Relaxed point defects in BeAlGaO4 (R-3)

Each is one defect in a periodic cell, named by the atoms that it adds and removes. Nearby atoms may have rearranged, and its site needn't be the most stable one. Unless it was free, the lattice is the bulk crystal's, which may come from another functional.

One interstitial F atom (Al12Be12FGa12O48, charge -1), loosely relaxed in r2SCAN:
85
Lattice="6.6356 -3.8311 5.8897 -6.6356 -3.8311 5.8897 0 -7.6621 -5.8897" pbc="T T T"
O -2 -8.939 -3.613
O 2.13 -8.829 -3.597
O -0.111 -5.202 -3.615
Al 2.703 -7.932 -2.188
Al -1.131 -5.194 -2.184
Al -1.442 -9.746 -2.133
F -0.078 -8.454 -1.495
Al 1.019 -9.995 -0.883
Al -2.729 -7.413 -0.777
Al 1.59 -5.448 -0.805
O 2.327 -8.763 -0.681
O -0.175 -5.209 -0.7
O -2.266 -9.125 -0.638
O 0.058 -10.096 0.624
O -2.183 -6.527 0.635
O 2.082 -6.353 0.619
Be -1.603 -9.891 0.703
Ga 5.495 -9.058 0.733
Be 2.729 -7.876 0.674
O 4.349 -7.618 0.72
Be -1.161 -5.236 0.675
O -2.168 -3.926 0.707
Ga -3.987 -11.72 0.763
O -2.173 -11.432 0.764
O 0.32 -2.38 0.811
Ga -1.512 -2.203 0.752
O 4.444 -10.558 0.856
O -4.791 -10.067 0.862
O -0.3 -5.372 2.029
Ga 1.16 -10.086 2.114
O -1.917 -9.079 2.077
O 2.199 -8.562 2.051
O 2.232 -3.774 2.108
O -0.198 -12.881 2.245
O 2.324 -11.511 2.201
Be 3.959 -11.275 2.228
Be -5.11 -9.256 2.225
O -4.489 -7.724 2.191
Ga -2.666 -7.4 2.202
Ga 1.525 -5.462 2.152
O -4.417 -4.86 2.245
Be 1.168 -2.553 2.187
O 4.667 -5.211 2.25
O 0.176 -2.898 3.487
Be -1.163 -12.898 3.637
O -2.18 -11.599 3.648
O 4.405 -10.425 3.621
O -4.6 -10.109 3.592
Be 5.126 -6.04 3.647
Be -3.914 -3.982 3.643
Ga -1.519 -9.889 3.668
Ga 2.693 -7.85 3.674
O 4.511 -7.572 3.663
Ga -1.119 -5.074 3.659
O -2.319 -3.693 3.656
O 0.313 -9.992 3.757
O -2.175 -6.648 3.796
O 1.929 -6.177 3.792
O -0.287 -12.944 5.004
O 4.727 -5.248 5.018
O -4.423 -4.738 5.005
Ga 1.56 -13.086 5.122
O 2.153 -11.349 5.144
Be 1.168 -10.057 5.141
O -4.291 -7.688 5.101
Be -2.655 -7.424 5.143
Ga -5.444 -6.26 5.091
Ga 3.882 -3.592 5.134
O -2.03 -8.962 5.193
O 2.165 -8.746 5.203
Be 1.506 -5.369 5.158
O -0.119 -5.245 5.22
O 2.075 -3.83 5.16
O 0.208 -10.06 6.536
O 2.026 -6.249 6.547
Al -1.556 -9.857 6.633
Al 2.716 -7.892 6.641
O -2.186 -6.616 6.551
Al -1.135 -5.182 6.638
Al 1.144 -10.112 8.033
Al -2.671 -7.414 8.043
Al 1.568 -5.434 8.044
O 0.126 -10.085 9.47
O -2.166 -6.548 9.485
O 2.001 -6.343 9.473

One interstitial F atom (Al12Be12FGa12O48, charge +1), loosely relaxed in r2SCAN:
85
Lattice="6.6356 -3.8311 5.8897 -6.6356 -3.8311 5.8897 0 -7.6621 -5.8897" pbc="T T T"
O 2.191 -8.795 -3.659
O -2.085 -8.98 -3.633
O -0.108 -5.198 -3.62
Al -1.58 -9.873 -2.202
Al 2.719 -7.929 -2.247
Al -1.139 -5.166 -2.19
Al 1.149 -10.127 -0.847
Al -2.671 -7.398 -0.782
Al 1.569 -5.459 -0.784
O -2.008 -9.046 -0.701
O 2.244 -8.712 -0.738
O -0.192 -5.226 -0.694
Be 2.833 -7.793 0.5
O 0.13 -10.042 0.593
O 4.399 -7.59 0.599
Ga -3.924 -11.698 0.719
O -2.109 -11.407 0.697
Be -1.532 -9.878 0.669
Ga 5.522 -9.053 0.72
O -2.142 -6.549 0.661
O 2.052 -6.391 0.654
Be -1.149 -5.237 0.701
O -2.157 -3.941 0.735
Ga -1.519 -2.222 0.739
O 4.477 -10.562 0.847
O -4.741 -10.056 0.862
O 0.304 -2.358 0.856
F 2.605 -8.718 1.882
Ga 1.166 -10.1 2.063
O -1.909 -9.12 2.054
O -0.28 -5.309 2.067
O -0.155 -12.847 2.247
O 2.323 -11.468 2.235
Be 3.994 -11.271 2.227
Be -5.106 -9.258 2.227
O -4.484 -7.744 2.228
Ga -2.673 -7.444 2.183
Ga 1.545 -5.423 2.173
O 2.2 -3.717 2.218
Be 1.175 -2.425 2.204
O 4.635 -5.21 2.259
O -4.434 -4.883 2.307
O 0.646 -8.667 3.253
Be -1.137 -12.897 3.625
O -2.164 -11.605 3.622
O 4.451 -10.444 3.604
O -4.587 -10.11 3.612
O 4.408 -7.612 3.623
Be 5.072 -6.084 3.645
O 0.195 -2.41 3.575
Ga -1.656 -9.864 3.687
Ga -1.146 -5.236 3.687
Be -3.93 -4.037 3.658
O -2.302 -3.808 3.662
Ga 2.582 -7.907 3.788
O -2.204 -6.733 3.806
O 1.923 -6.213 3.788
O 0.296 -10.001 3.908
O -0.263 -12.917 4.985
O 4.722 -5.292 5.008
O -4.444 -4.753 5.01
Ga 1.558 -13.115 5.128
Ga -5.469 -6.277 5.138
Ga 3.97 -3.624 5.124
O 2.212 -11.399 5.168
O -2.021 -8.949 5.223
O -4.307 -7.706 5.188
Be -2.683 -7.435 5.182
Be 1.537 -5.432 5.175
O -0.087 -5.212 5.209
O 2.148 -3.899 5.17
Be 1.264 -10.121 5.345
O 2.231 -8.843 5.328
O 0.235 -10.093 6.61
O -2.177 -6.603 6.562
O 2.032 -6.279 6.565
Al -1.105 -5.185 6.641
Al -1.516 -9.833 6.656
Al 2.739 -7.915 6.724
Al 1.142 -10.143 8.122
Al -2.685 -7.394 8.056
Al 1.612 -5.434 8.058
O 0.084 -10.165 9.521
O -2.14 -6.537 9.491
O 2.095 -6.33 9.487

One interstitial F atom (Al12Be12FGa12O48, atomic moments summing to 0.8 μB), loosely relaxed in r2SCAN:
85
Lattice="6.6356 -3.8311 5.8897 -6.6356 -3.8311 5.8897 0 -7.6621 -5.8897" pbc="T T T"
O 2.182 -8.781 -3.661
O -2.086 -8.991 -3.619
O -0.126 -5.185 -3.612
Al -1.569 -9.879 -2.188
Al 2.713 -7.909 -2.247
Al -1.167 -5.162 -2.187
Al 1.145 -10.103 -0.791
Al -2.656 -7.411 -0.762
Al 1.553 -5.469 -0.771
O -1.972 -9.051 -0.683
O 2.231 -8.688 -0.742
O -0.21 -5.217 -0.689
Be 2.83 -7.821 0.525
O 4.41 -7.586 0.571
Ga -3.922 -11.693 0.715
O -2.105 -11.42 0.677
O 0.144 -10.061 0.654
Be -1.5 -9.89 0.694
Ga 5.511 -9.059 0.725
O -2.129 -6.558 0.681
O 2.048 -6.394 0.671
Be -1.16 -5.234 0.71
O -2.177 -3.945 0.734
Ga -1.534 -2.225 0.744
O 4.514 -10.599 0.85
O -4.75 -10.058 0.868
O 0.293 -2.36 0.863
F 2.698 -8.801 1.799
O -1.921 -9.149 2.075
O -0.276 -5.284 2.072
O -0.168 -12.897 2.245
O 2.319 -11.446 2.225
Be 3.969 -11.277 2.23
Ga 1.12 -10.036 2.215
Be -5.123 -9.26 2.238
O -4.489 -7.746 2.247
Ga -2.671 -7.475 2.192
Ga 1.548 -5.409 2.185
O 4.639 -5.213 2.243
O 2.199 -3.7 2.197
Be 1.174 -2.416 2.215
O -4.447 -4.872 2.296
O 0.755 -8.327 3.021
Be -1.149 -12.894 3.625
O -2.181 -11.611 3.606
O 4.458 -10.462 3.619
O -4.644 -10.114 3.616
O 4.371 -7.616 3.614
Be 5.051 -6.096 3.637
Be -3.938 -4.028 3.647
O 0.205 -2.413 3.604
Ga -1.506 -9.899 3.694
Ga -1.15 -5.24 3.687
O -2.305 -3.809 3.663
Ga 2.508 -7.858 3.757
O -2.226 -6.721 3.804
O 2.034 -6.089 3.811
O 0.295 -10.303 3.911
O -0.278 -12.977 4.993
O 4.73 -5.295 5.007
O -4.455 -4.752 5.004
Ga 1.544 -13.107 5.129
Ga -5.477 -6.28 5.14
Ga 3.973 -3.626 5.124
O 2.24 -11.416 5.228
O -2.006 -8.951 5.198
O -4.316 -7.715 5.191
Be -2.683 -7.454 5.17
Be 1.556 -5.389 5.187
O -0.083 -5.227 5.203
O 2.154 -3.866 5.194
Be 1.221 -10.15 5.265
O 2.198 -8.837 5.295
O 0.236 -10.089 6.603
Al -1.509 -9.831 6.634
O -2.182 -6.613 6.551
O 2.037 -6.26 6.57
Al -1.1 -5.199 6.64
Al 2.711 -7.915 6.694
Al -2.687 -7.398 8.049
Al 1.139 -10.143 8.108
Al 1.608 -5.402 8.061
O 0.079 -10.17 9.516
O -2.152 -6.545 9.487
O 2.099 -6.315 9.487
